Relaxed structures from a DFT study of La in place of Ga at the 180° domain wall on (10-10) in wurtzite GaN

They can include metastable forms and reference structures, such as a clean host or a free molecule. Learned potentials proposed many of the starting structures, and made any amorphous part.

The defect with the wall at one place (Ga107LaN108), relaxed in r2SCAN+rVV10:
216
Lattice="10.3488 0 0 0 9.5308 0 0.0003 1.5883 24.8542" pbc="T T T"
N 2.849 2.294 0.975
Ga 4.829 2.294 0.986
N 8.022 2.295 0.983
Ga 10 2.293 0.996
N 2.85 5.471 0.981
Ga 4.83 5.472 0.993
N 8.018 5.472 0.995
Ga 9.997 5.471 1.02
N 2.849 8.649 0.975
Ga 4.829 8.649 0.987
N 8.022 8.648 0.983
Ga 10.001 8.651 0.997
N 0.282 0.707 1.876
Ga 2.221 0.707 1.852
N 5.455 0.707 1.87
Ga 7.394 0.707 1.856
N 0.282 3.878 1.881
Ga 2.221 3.882 1.854
N 5.454 3.881 1.872
Ga 7.392 3.881 1.861
N 0.283 7.065 1.881
Ga 2.221 7.061 1.854
N 5.454 7.062 1.873
Ga 7.392 7.062 1.861
N 2.86 0.707 3.694
Ga 4.805 0.707 3.706
N 8.033 0.707 3.698
Ga 9.979 0.707 3.709
N 2.859 3.882 3.696
Ga 4.804 3.882 3.708
N 8.033 3.881 3.701
Ga 9.979 3.879 3.712
N 2.859 7.061 3.697
Ga 4.804 7.061 3.708
N 8.033 7.061 3.702
Ga 9.979 7.063 3.713
N 0.273 2.293 4.614
Ga 2.218 2.294 4.6
N 5.446 2.294 4.612
Ga 7.391 2.294 4.604
N 0.272 5.47 4.607
Ga 2.218 5.471 4.598
N 5.447 5.471 4.609
Ga 7.392 5.471 4.601
N 5.447 8.65 4.61
N 0.273 8.652 4.61
Ga 2.218 8.65 4.598
Ga 7.392 8.65 4.602
N 2.87 2.294 6.437
N 8.043 2.294 6.44
N 2.871 5.469 6.433
N 8.043 5.47 6.437
Ga 9.983 5.47 6.447
N 2.871 8.651 6.434
N 8.043 8.65 6.438
Ga 9.983 8.651 6.448
Ga 4.808 2.294 6.454
Ga 9.982 2.294 6.453
Ga 4.809 5.47 6.451
Ga 4.809 8.65 6.451
N 0.264 0.706 7.322
Ga 2.242 0.706 7.318
N 5.435 0.706 7.329
Ga 7.414 0.706 7.321
N 0.264 3.884 7.321
Ga 2.242 3.883 7.317
N 5.436 3.883 7.328
Ga 7.414 3.883 7.32
N 0.269 7.06 7.306
Ga 2.247 7.06 7.31
N 5.434 7.06 7.323
Ga 7.414 7.06 7.314
Ga 0.327 7.06 9.237
Ga 0.326 0.704 9.259
N 2.306 0.706 9.26
Ga 5.501 0.706 9.27
N 7.479 0.706 9.261
Ga 0.325 3.885 9.258
N 2.305 3.884 9.259
Ga 5.501 3.883 9.269
N 7.479 3.883 9.26
N 2.307 7.06 9.251
Ga 5.501 7.06 9.263
N 7.476 7.06 9.252
Ga 2.933 2.295 10.136
Ga 8.106 2.295 10.135
N 10.044 2.295 10.13
Ga 2.935 5.474 10.131
N 4.873 5.473 10.148
Ga 8.106 5.475 10.129
N 10.045 5.483 10.121
Ga 2.935 8.646 10.131
N 4.873 8.646 10.148
Ga 8.106 8.644 10.129
N 10.045 8.637 10.121
N 4.873 2.295 10.153
Ga 0.356 5.496 11.946
Ga 0.356 8.623 11.946
Ga 0.345 2.295 11.962
N 2.292 2.295 11.978
Ga 5.525 2.295 11.989
N 7.471 2.295 11.98
N 2.3 5.479 11.975
Ga 5.524 5.476 11.982
N 7.466 5.479 11.968
N 2.3 8.641 11.975
Ga 5.524 8.644 11.982
N 7.466 8.641 11.968
N 10.057 3.917 12.811
N 10.057 10.203 12.811
Ga 2.93 3.886 12.886
N 4.876 3.887 12.888
Ga 8.111 3.893 12.875
Ga 2.935 7.06 12.899
N 4.884 7.06 12.902
Ga 8.104 7.06 12.891
N 10.057 7.06 12.895
Ga 2.93 10.234 12.886
N 4.876 10.233 12.888
Ga 8.111 10.226 12.875
Ga 0.34 3.908 14.629
Ga 0.34 10.211 14.629
N 2.299 3.875 14.734
Ga 5.528 3.909 14.715
N 7.457 3.92 14.705
Ga 0.347 7.06 14.734
N 2.292 7.06 14.737
Ga 5.524 7.06 14.737
N 7.477 7.06 14.731
N 2.299 10.245 14.734
Ga 5.528 10.211 14.715
N 7.457 10.2 14.705
N 9.936 2.294 15.291
Ga 3.036 2.294 15.62
N 4.973 2.295 15.625
Ga 8.048 2.294 15.566
Ga 2.927 5.469 15.655
N 4.874 5.475 15.656
Ga 8.115 5.474 15.652
N 10.072 5.455 15.66
N 4.874 8.645 15.656
Ga 8.115 8.646 15.652
Ga 2.927 8.65 15.655
N 10.072 8.664 15.66
La 0.334 2.295 17.462
N 2.647 2.294 17.492
Ga 5.549 2.295 17.493
N 7.556 2.295 17.486
Ga 0.347 5.518 17.52
N 2.305 5.459 17.499
Ga 5.53 5.494 17.486
N 7.46 5.498 17.476
Ga 0.347 8.603 17.52
Ga 5.53 8.626 17.486
N 7.46 8.622 17.476
N 2.305 8.661 17.499
Ga 3.039 3.907 18.433
N 4.976 3.905 18.434
Ga 2.932 7.06 18.42
N 4.876 7.06 18.423
Ga 8.123 7.06 18.417
N 10.066 7.06 18.437
Ga 3.039 10.213 18.433
N 4.976 10.215 18.434
Ga 8.054 3.942 18.457
Ga 8.054 10.178 18.456
N 9.948 4.138 18.593
N 9.948 9.983 18.593
N 2.304 3.887 20.247
N 2.304 10.233 20.246
Ga 0.343 3.941 20.331
Ga 5.531 3.888 20.29
N 7.462 3.886 20.299
Ga 0.341 7.06 20.281
N 2.294 7.06 20.255
Ga 5.526 7.06 20.258
N 7.479 7.06 20.255
Ga 0.343 10.179 20.331
Ga 5.531 10.232 20.29
N 7.462 10.234 20.299
Ga 2.935 2.295 21.164
N 4.878 2.295 21.18
Ga 8.125 2.295 21.177
N 10.075 2.295 21.18
Ga 2.941 5.477 21.173
N 4.884 5.48 21.184
Ga 8.123 5.48 21.187
Ga 2.941 8.643 21.173
N 4.884 8.64 21.185
Ga 8.123 8.64 21.187
N 10.064 5.506 21.253
N 10.063 8.614 21.253
Ga 0.351 2.295 23.033
N 2.291 2.295 23.003
Ga 5.526 2.295 23.022
N 7.468 2.295 23.013
N 2.296 5.473 23.011
Ga 5.526 5.475 23.027
N 7.464 5.477 23.02
N 2.296 8.647 23.012
Ga 5.526 8.645 23.027
N 7.464 8.643 23.02
Ga 0.356 5.484 23.07
Ga 0.356 8.636 23.07
Ga 2.922 3.881 23.888
N 4.899 3.883 23.899
Ga 8.093 3.884 23.896
N 10.073 3.88 23.913
Ga 2.926 7.06 23.895
N 4.9 7.06 23.908
Ga 8.096 7.06 23.91
N 10.075 7.06 23.95
Ga 2.922 10.239 23.889
N 4.899 10.237 23.9
Ga 8.093 10.236 23.896
N 10.074 10.24 23.913

The defect with the wall at one place (Ga107LaN108), relaxed in r2SCAN+rVV10:
216
Lattice="10.3488 0 0 0 9.5308 0 0.0003 1.5883 24.8542" pbc="T T T"
Ga 10.017 2.294 0.941
N 2.868 2.294 0.956
Ga 4.843 2.294 0.967
N 8.036 2.294 0.955
N 2.865 5.471 0.965
Ga 4.843 5.471 0.974
N 8.038 5.47 0.964
Ga 10.018 5.469 0.963
N 2.865 8.648 0.964
Ga 4.842 8.648 0.973
N 8.038 8.648 0.963
Ga 10.018 8.65 0.962
N 0.298 0.717 1.825
Ga 2.238 0.71 1.833
Ga 7.408 0.708 1.835
N 0.299 3.871 1.825
Ga 2.238 3.878 1.833
Ga 7.408 3.88 1.835
N 0.299 7.06 1.834
Ga 2.238 7.059 1.839
Ga 7.411 7.059 1.84
N 5.471 0.708 1.852
N 5.471 3.88 1.852
N 5.471 7.059 1.857
Ga 9.988 0.731 3.65
N 2.877 0.713 3.672
Ga 4.82 0.71 3.686
N 8.044 0.713 3.679
N 2.877 3.875 3.672
Ga 4.82 3.878 3.687
N 8.044 3.875 3.679
Ga 9.988 3.857 3.65
N 2.872 7.059 3.684
Ga 4.818 7.059 3.693
N 8.052 7.059 3.682
Ga 9.999 7.059 3.666
N 0.286 5.437 4.515
N 0.286 8.682 4.515
N 0.286 2.294 4.599
Ga 2.239 2.294 4.596
N 5.459 2.294 4.606
Ga 7.408 2.294 4.603
Ga 2.233 5.461 4.58
N 5.467 5.467 4.592
Ga 7.414 5.468 4.59
Ga 2.233 8.658 4.58
N 5.467 8.652 4.592
Ga 7.414 8.65 4.59
Ga 10.004 5.446 6.333
Ga 10.004 8.673 6.333
N 2.866 2.294 6.435
Ga 4.82 2.294 6.441
N 8.051 2.294 6.441
Ga 9.997 2.294 6.438
N 2.886 5.434 6.409
Ga 4.816 5.446 6.419
N 8.045 5.479 6.438
N 8.045 8.64 6.438
N 2.886 8.684 6.409
Ga 4.816 8.673 6.419
N 0.407 7.06 6.995
Ga 2.296 7.059 7.27
N 5.372 7.059 7.329
Ga 7.309 7.059 7.324
N 0.272 0.69 7.364
Ga 2.229 0.708 7.356
N 5.469 0.709 7.36
Ga 7.417 0.704 7.359
N 0.272 3.898 7.364
Ga 2.229 3.88 7.356
N 5.47 3.879 7.36
Ga 7.417 3.884 7.359
N 2.883 0.732 9.181
Ga 4.814 0.728 9.19
N 8.039 0.693 9.203
Ga 9.996 0.751 9.224
Ga 9.996 3.836 9.224
N 2.883 3.856 9.181
Ga 4.814 3.86 9.19
N 8.039 3.895 9.203
N 2.787 7.059 9.19
Ga 4.794 7.059 9.197
N 7.698 7.059 9.196
La 10.01 7.059 9.166
N 0.278 2.294 10.141
Ga 2.221 2.294 10.121
N 5.467 2.294 10.127
Ga 7.411 2.294 10.124
N 5.369 5.449 10.139
Ga 7.305 5.447 10.137
N 5.369 8.67 10.139
Ga 7.305 8.672 10.137
Ga 2.29 5.412 10.161
Ga 2.289 8.706 10.161
N 0.396 5.216 10.297
N 0.396 8.902 10.297
N 2.865 2.294 11.959
Ga 4.818 2.294 11.962
N 8.05 2.294 11.96
Ga 10.004 2.294 11.985
Ga 10.001 5.413 12.036
N 2.882 5.468 12.003
Ga 4.813 5.466 11.994
N 8.04 5.467 11.951
N 2.882 8.651 12.003
Ga 4.813 8.653 11.994
N 8.04 8.651 11.951
Ga 10.001 8.705 12.035
Ga 2.221 3.874 12.891
N 5.46 3.874 12.889
Ga 7.403 3.877 12.877
N 0.269 7.059 12.884
Ga 2.219 7.059 12.882
N 5.466 7.059 12.885
Ga 7.41 7.059 12.869
Ga 2.221 10.244 12.891
N 5.46 10.244 12.889
Ga 7.403 10.242 12.877
N 0.281 3.848 12.958
N 0.281 10.271 12.957
N 2.881 3.877 14.725
Ga 4.819 3.879 14.732
N 8.049 3.881 14.716
N 2.876 7.059 14.717
Ga 4.818 7.059 14.726
N 8.054 7.059 14.707
Ga 9.993 7.059 14.737
N 2.88 10.242 14.724
Ga 4.819 10.24 14.732
N 8.049 10.238 14.716
Ga 9.988 3.87 14.774
Ga 9.988 10.249 14.774
Ga 2.249 2.294 15.615
N 5.444 2.294 15.612
Ga 7.418 2.294 15.6
N 0.271 5.473 15.618
Ga 2.252 5.469 15.601
N 5.445 5.471 15.604
Ga 7.422 5.472 15.593
N 0.271 8.645 15.617
Ga 2.252 8.649 15.6
N 5.445 8.647 15.604
Ga 7.422 8.646 15.593
N 0.269 2.294 15.654
N 7.495 2.294 17.54
N 2.322 5.47 17.542
Ga 5.516 5.471 17.546
N 7.495 5.471 17.534
N 2.322 8.648 17.541
Ga 5.516 8.647 17.545
N 7.495 8.647 17.533
Ga 0.348 2.294 17.578
N 2.326 2.294 17.554
Ga 5.515 2.294 17.552
Ga 0.344 5.473 17.556
Ga 0.344 8.646 17.555
Ga 2.952 3.885 18.419
N 4.891 3.884 18.431
Ga 8.123 3.884 18.413
N 10.062 3.887 18.439
Ga 2.95 7.06 18.414
N 4.889 7.059 18.428
Ga 8.123 7.06 18.411
N 10.062 7.06 18.434
Ga 2.952 10.233 18.419
N 4.891 10.234 18.431
Ga 8.123 10.235 18.412
N 10.062 10.231 18.439
Ga 0.365 3.885 20.271
N 2.311 3.884 20.26
Ga 5.54 3.883 20.267
N 7.485 3.883 20.255
Ga 0.365 7.06 20.267
N 2.311 7.06 20.256
Ga 5.539 7.06 20.265
N 7.485 7.06 20.253
Ga 0.365 10.232 20.271
N 2.311 10.234 20.26
Ga 5.54 10.235 20.267
N 7.485 10.235 20.255
Ga 2.952 2.293 21.16
N 4.898 2.293 21.168
Ga 8.127 2.293 21.156
N 10.072 2.293 21.166
Ga 2.953 5.472 21.16
N 4.898 5.472 21.168
Ga 8.126 5.472 21.157
N 10.071 5.474 21.168
Ga 2.953 8.647 21.162
N 4.898 8.647 21.17
Ga 8.126 8.647 21.159
N 10.072 8.646 21.172
Ga 0.361 2.292 23.005
N 2.301 2.293 22.995
Ga 5.535 2.292 23.009
N 7.473 2.292 22.991
Ga 0.362 5.473 23.006
N 2.301 5.472 22.996
Ga 5.535 5.473 23.01
N 7.473 5.473 22.992
Ga 0.362 8.647 23.012
N 2.301 8.647 22.998
Ga 5.536 8.647 23.012
N 7.474 8.647 22.995
Ga 2.93 3.882 23.873
N 4.91 3.882 23.881
Ga 8.097 3.882 23.868
N 10.075 3.882 23.864
Ga 2.93 7.059 23.879
N 4.909 7.059 23.888
Ga 8.102 7.059 23.876
N 10.08 7.059 23.881
Ga 2.93 10.236 23.878
N 4.908 10.236 23.887
Ga 8.102 10.236 23.876
N 10.08 10.237 23.879

The defect with the wall at one place (Ga107LaN108), relaxed in r2SCAN+rVV10:
216
Lattice="10.3488 0 0 0 9.5308 0 0.0003 1.5883 24.8542" pbc="T T T"
N 2.855 2.294 0.965
Ga 4.833 2.294 0.972
N 8.028 2.293 0.965
Ga 10.007 2.293 0.968
N 2.855 5.473 0.965
Ga 4.833 5.473 0.972
N 8.028 5.474 0.966
Ga 10.007 5.475 0.969
N 2.855 8.649 0.968
Ga 4.833 8.649 0.975
N 8.028 8.648 0.969
Ga 10.007 8.648 0.974
Ga 2.227 0.707 1.84
Ga 7.4 0.706 1.841
N 0.289 3.884 1.836
Ga 2.227 3.884 1.835
Ga 7.399 3.883 1.835
Ga 2.227 7.06 1.841
Ga 7.4 7.061 1.842
N 0.288 0.707 1.85
N 5.461 0.707 1.855
N 5.461 3.883 1.85
N 0.288 7.06 1.851
N 5.461 7.06 1.856
N 2.866 0.707 3.684
Ga 4.812 0.707 3.692
N 8.04 0.707 3.684
Ga 9.987 0.708 3.685
N 2.867 3.883 3.677
Ga 4.811 3.883 3.685
N 8.038 3.883 3.675
Ga 9.983 3.883 3.664
N 2.866 7.059 3.684
Ga 4.811 7.06 3.692
N 8.04 7.06 3.685
Ga 9.987 7.059 3.686
N 0.28 2.306 4.569
Ga 2.225 2.299 4.583
N 5.453 2.298 4.592
Ga 7.397 2.298 4.582
N 0.28 5.46 4.569
Ga 2.225 5.468 4.584
N 5.453 5.469 4.592
Ga 7.397 5.469 4.582
N 0.276 8.649 4.582
Ga 2.221 8.649 4.584
N 5.457 8.649 4.593
Ga 7.403 8.649 4.59
N 2.88 2.307 6.422
Ga 4.816 2.304 6.433
N 8.048 2.301 6.419
Ga 9.987 2.314 6.401
N 2.88 5.46 6.423
Ga 4.816 5.463 6.433
N 8.048 5.466 6.419
Ga 9.987 5.452 6.402
N 2.882 8.649 6.419
Ga 4.818 8.649 6.431
N 8.051 8.649 6.434
Ga 9.993 8.649 6.429
N 0.3 0.736 7.229
N 0.3 7.031 7.229
Ga 2.267 0.711 7.295
N 5.433 0.711 7.305
Ga 7.415 0.715 7.303
N 0.26 3.883 7.32
Ga 2.24 3.883 7.317
N 5.444 3.883 7.324
Ga 7.422 3.883 7.317
Ga 2.267 7.056 7.295
N 5.433 7.056 7.305
Ga 7.415 7.052 7.303
Ga 0.295 0.738 9.145
Ga 0.295 7.029 9.144
Ga 5.494 0.733 9.246
N 7.446 0.748 9.243
Ga 5.494 7.034 9.246
N 7.446 7.019 9.243
N 2.294 0.696 9.254
Ga 0.316 3.883 9.268
N 2.29 3.884 9.264
Ga 5.496 3.883 9.267
N 7.481 3.883 9.26
N 2.294 7.071 9.254
N 9.899 8.649 9.742
Ga 2.912 2.29 10.143
Ga 8.103 2.299 10.149
Ga 2.912 5.477 10.143
Ga 8.103 5.468 10.149
Ga 3.018 8.649 10.105
N 4.947 8.649 10.125
Ga 8.029 8.649 10.051
N 4.852 2.301 10.157
N 10.051 2.278 10.162
N 4.852 5.466 10.157
N 10.051 5.489 10.162
La 0.319 8.649 11.929
Ga 0.344 2.339 12.025
N 2.296 2.283 11.997
Ga 5.523 2.316 11.99
N 7.451 2.321 11.98
Ga 0.344 5.428 12.025
N 7.451 5.446 11.98
N 2.296 5.484 11.997
Ga 5.523 5.45 11.99
N 2.627 8.649 11.988
Ga 5.543 8.649 11.995
N 7.547 8.649 11.983
Ga 2.922 3.884 12.917
N 4.867 3.883 12.92
Ga 8.111 3.884 12.917
N 10.055 3.883 12.933
Ga 3.023 7.039 12.93
N 4.962 7.04 12.931
Ga 3.023 10.259 12.93
N 4.962 10.258 12.931
Ga 8.046 7.004 12.954
Ga 8.046 10.294 12.954
N 9.944 0.95 13.085
N 9.945 6.817 13.085
N 2.298 7.057 14.747
N 2.298 10.241 14.747
Ga 0.335 3.883 14.776
N 2.287 3.883 14.754
Ga 5.52 3.883 14.755
N 7.471 3.883 14.755
Ga 0.339 7.007 14.824
Ga 5.525 7.056 14.784
N 7.456 7.058 14.796
Ga 5.525 10.242 14.784
N 7.456 10.24 14.796
Ga 0.339 10.291 14.824
Ga 2.93 2.3 15.679
N 4.877 2.303 15.681
Ga 8.111 2.302 15.691
N 10.056 2.327 15.745
N 10.056 5.439 15.745
Ga 2.93 5.466 15.679
N 4.876 5.464 15.681
Ga 8.111 5.465 15.691
Ga 2.925 8.649 15.671
N 4.871 8.649 15.678
Ga 8.114 8.649 15.683
N 10.067 8.649 15.678
N 2.299 2.297 17.516
Ga 5.52 2.298 17.514
N 7.467 2.299 17.521
N 2.299 5.47 17.516
Ga 5.52 5.469 17.515
N 7.467 5.468 17.521
Ga 0.347 8.649 17.52
N 2.295 8.649 17.508
Ga 5.522 8.649 17.51
N 7.472 8.649 17.515
Ga 0.35 2.308 17.554
Ga 0.35 5.459 17.554
Ga 2.94 3.883 18.431
N 4.885 3.883 18.432
Ga 8.109 3.883 18.438
Ga 2.937 7.061 18.424
N 4.885 7.061 18.424
Ga 8.109 7.059 18.428
N 10.058 7.062 18.437
Ga 2.937 10.236 18.424
N 4.885 10.237 18.424
Ga 8.109 10.238 18.427
N 10.058 10.235 18.436
N 10.055 3.883 18.47
Ga 0.35 3.883 20.288
N 2.299 3.883 20.265
Ga 5.522 3.883 20.265
N 7.47 3.883 20.269
Ga 0.348 7.062 20.268
N 2.298 7.061 20.258
Ga 5.523 7.061 20.259
N 7.472 7.06 20.261
Ga 0.348 10.235 20.267
N 2.298 10.237 20.257
Ga 5.523 10.237 20.259
N 7.471 10.237 20.261
Ga 2.943 2.293 21.166
N 4.886 2.293 21.172
Ga 8.116 2.293 21.169
N 10.06 2.289 21.182
Ga 2.943 5.473 21.166
N 4.886 5.473 21.172
Ga 8.116 5.473 21.169
N 10.06 5.477 21.182
Ga 2.942 8.649 21.164
N 4.887 8.649 21.17
Ga 8.116 8.649 21.165
N 10.06 8.649 21.177
Ga 0.351 2.292 23.018
N 2.291 2.293 23
Ga 5.525 2.293 23.013
N 7.464 2.293 23.002
Ga 0.351 5.474 23.018
N 2.291 5.473 23
Ga 5.525 5.473 23.013
N 7.464 5.472 23.002
Ga 0.351 8.65 23.015
N 2.291 8.649 22.998
Ga 5.525 8.649 23.011
N 7.464 8.65 22.999
Ga 2.92 3.883 23.879
N 4.898 3.883 23.886
Ga 8.092 3.883 23.88
N 10.071 3.882 23.885
Ga 2.92 7.061 23.88
N 4.898 7.061 23.887
Ga 8.092 7.062 23.88
N 10.071 7.063 23.887
Ga 2.92 10.236 23.882
N 4.898 10.236 23.889
Ga 8.093 10.236 23.883
N 10.072 10.236 23.891

The defect with the wall at one place (Ga107LaN108), relaxed in r2SCAN+rVV10:
216
Lattice="10.3488 0 0 0 9.5308 0 0.0003 1.5883 24.8542" pbc="T T T"
N 2.858 2.293 0.963
Ga 4.835 2.294 0.972
N 8.031 2.294 0.967
Ga 10.01 2.292 0.964
N 2.858 5.474 0.964
Ga 4.835 5.473 0.973
N 8.031 5.473 0.968
Ga 10.01 5.475 0.965
N 2.858 8.648 0.966
Ga 4.836 8.648 0.974
N 8.031 8.648 0.97
Ga 10.01 8.648 0.972
N 0.293 0.707 1.846
Ga 2.232 0.706 1.84
Ga 7.405 0.706 1.844
N 0.294 3.883 1.829
Ga 2.232 3.883 1.833
Ga 7.402 3.883 1.838
N 0.293 7.059 1.847
Ga 2.232 7.06 1.84
Ga 7.405 7.06 1.845
N 5.466 0.706 1.856
N 5.465 3.883 1.852
N 5.466 7.06 1.857
N 2.874 0.707 3.68
Ga 4.818 0.706 3.692
N 8.047 0.707 3.685
Ga 9.993 0.709 3.679
N 2.876 3.883 3.671
Ga 4.818 3.883 3.688
N 8.044 3.883 3.677
Ga 9.989 3.883 3.654
N 2.874 7.059 3.68
Ga 4.818 7.06 3.692
N 8.047 7.059 3.685
Ga 9.993 7.058 3.679
N 0.29 2.309 4.56
Ga 2.239 2.3 4.584
N 5.462 2.296 4.596
Ga 7.408 2.297 4.591
N 0.29 5.458 4.56
Ga 2.239 5.467 4.584
N 5.462 5.471 4.596
Ga 7.408 5.469 4.591
N 0.291 8.649 4.57
Ga 2.239 8.649 4.588
N 5.465 8.649 4.598
Ga 7.414 8.649 4.596
N 2.884 2.305 6.417
Ga 4.83 2.297 6.433
N 8.048 2.302 6.427
Ga 9.997 2.324 6.384
Ga 9.996 5.443 6.384
N 2.884 5.462 6.417
Ga 4.83 5.469 6.433
N 8.048 5.464 6.427
N 2.881 8.649 6.425
Ga 4.83 8.649 6.434
N 8.061 8.649 6.432
Ga 10.014 8.649 6.403
N 0.299 0.747 7.243
N 0.299 7.02 7.243
Ga 2.241 0.716 7.318
N 5.474 0.706 7.345
Ga 7.416 0.708 7.334
N 0.288 3.883 7.345
Ga 2.236 3.883 7.337
Ga 7.408 3.883 7.347
Ga 2.241 7.051 7.317
N 5.474 7.06 7.345
Ga 7.416 7.058 7.334
N 5.463 3.883 7.353
N 2.916 0.734 9.145
Ga 10.02 0.741 9.063
N 2.917 7.032 9.145
Ga 10.02 7.025 9.063
Ga 4.845 0.714 9.188
N 8.073 0.712 9.18
N 2.875 3.883 9.181
Ga 4.816 3.883 9.191
N 8.063 3.883 9.187
Ga 10.003 3.883 9.195
Ga 4.845 7.052 9.188
N 8.073 7.055 9.18
N 0.405 8.649 9.674
Ga 2.324 8.649 9.99
N 0.275 2.276 10.079
Ga 2.259 2.289 10.068
N 5.449 2.3 10.075
Ga 7.429 2.297 10.077
N 0.275 5.49 10.079
Ga 2.259 5.478 10.067
N 5.449 5.467 10.075
Ga 7.429 5.469 10.077
N 5.477 8.649 10.084
Ga 7.434 8.649 10.061
La 0.059 8.649 11.935
N 2.492 8.649 11.918
Ga 0.331 2.345 12.046
N 2.31 2.292 12.013
Ga 5.484 2.311 12.021
N 7.444 2.323 12.018
Ga 0.331 5.422 12.046
N 7.444 5.444 12.018
N 2.31 5.474 12.013
Ga 5.484 5.456 12.021
Ga 5.507 8.649 12.03
N 7.571 8.649 12.044
Ga 2.919 3.883 12.913
N 4.852 3.883 12.926
Ga 8.111 3.883 12.915
N 10.044 3.883 12.933
Ga 2.958 7.067 12.884
N 4.906 7.052 12.929
Ga 2.958 10.23 12.884
N 4.906 10.245 12.929
Ga 8.025 6.974 12.988
Ga 8.025 10.323 12.988
N 9.923 0.994 13.115
N 9.923 6.772 13.115
N 2.285 7.06 14.735
N 2.285 10.237 14.736
Ga 0.322 3.883 14.783
N 2.272 3.883 14.751
Ga 5.514 3.883 14.762
N 7.463 3.883 14.76
Ga 0.334 7.003 14.836
Ga 5.491 7.056 14.787
N 7.424 7.054 14.814
Ga 5.491 10.241 14.787
N 7.424 10.243 14.814
Ga 0.334 10.293 14.837
Ga 2.913 2.299 15.669
N 4.86 2.305 15.681
Ga 8.097 2.305 15.702
Ga 2.913 5.468 15.669
N 4.86 5.462 15.682
Ga 8.097 5.462 15.702
Ga 2.904 8.649 15.666
N 4.851 8.649 15.682
Ga 8.091 8.649 15.69
N 10.045 8.648 15.675
N 10.042 2.329 15.756
N 10.042 5.437 15.756
N 2.288 2.296 17.512
Ga 5.506 2.298 17.516
N 7.453 2.3 17.53
N 2.288 5.471 17.512
Ga 5.506 5.469 17.516
N 7.453 5.466 17.53
Ga 0.331 8.649 17.521
N 2.279 8.649 17.505
Ga 5.508 8.649 17.513
N 7.458 8.648 17.523
Ga 0.34 2.309 17.56
Ga 0.34 5.457 17.56
Ga 2.929 3.883 18.427
N 4.873 3.883 18.433
Ga 8.098 3.883 18.445
Ga 2.925 7.062 18.422
N 4.872 7.061 18.426
Ga 8.098 7.059 18.432
N 10.046 7.063 18.439
Ga 2.925 10.236 18.421
N 4.872 10.237 18.425
Ga 8.098 10.239 18.432
N 10.046 10.235 18.438
N 10.044 3.883 18.477
Ga 0.343 3.883 20.291
N 2.292 3.883 20.263
Ga 5.514 3.883 20.266
N 7.461 3.883 20.275
Ga 0.34 7.063 20.269
N 2.29 7.061 20.257
Ga 5.514 7.06 20.26
N 7.463 7.06 20.265
Ga 0.34 10.235 20.268
N 2.29 10.236 20.256
Ga 5.514 10.237 20.259
N 7.463 10.237 20.265
Ga 2.936 2.293 21.164
N 4.88 2.293 21.173
Ga 8.109 2.293 21.172
N 10.054 2.289 21.183
Ga 2.936 5.473 21.165
N 4.879 5.473 21.173
Ga 8.11 5.473 21.172
N 10.054 5.477 21.184
Ga 2.936 8.649 21.163
N 4.88 8.649 21.171
Ga 8.109 8.649 21.168
N 10.053 8.649 21.178
Ga 0.349 2.291 23.018
N 2.288 2.293 23
Ga 5.522 2.293 23.012
N 7.46 2.293 23.005
Ga 0.348 5.474 23.018
N 2.288 5.472 23
Ga 5.522 5.472 23.012
N 7.46 5.473 23.005
Ga 0.348 8.65 23.014
N 2.288 8.649 22.998
Ga 5.522 8.649 23.011
N 7.46 8.649 23.002
Ga 2.919 3.883 23.878
N 4.897 3.883 23.886
Ga 8.09 3.882 23.881
N 10.068 3.882 23.883
Ga 2.92 7.061 23.879
N 4.897 7.061 23.887
Ga 8.09 7.062 23.882
N 10.068 7.063 23.885
Ga 2.919 10.236 23.881
N 4.897 10.236 23.889
Ga 8.091 10.236 23.885
N 10.069 10.235 23.89
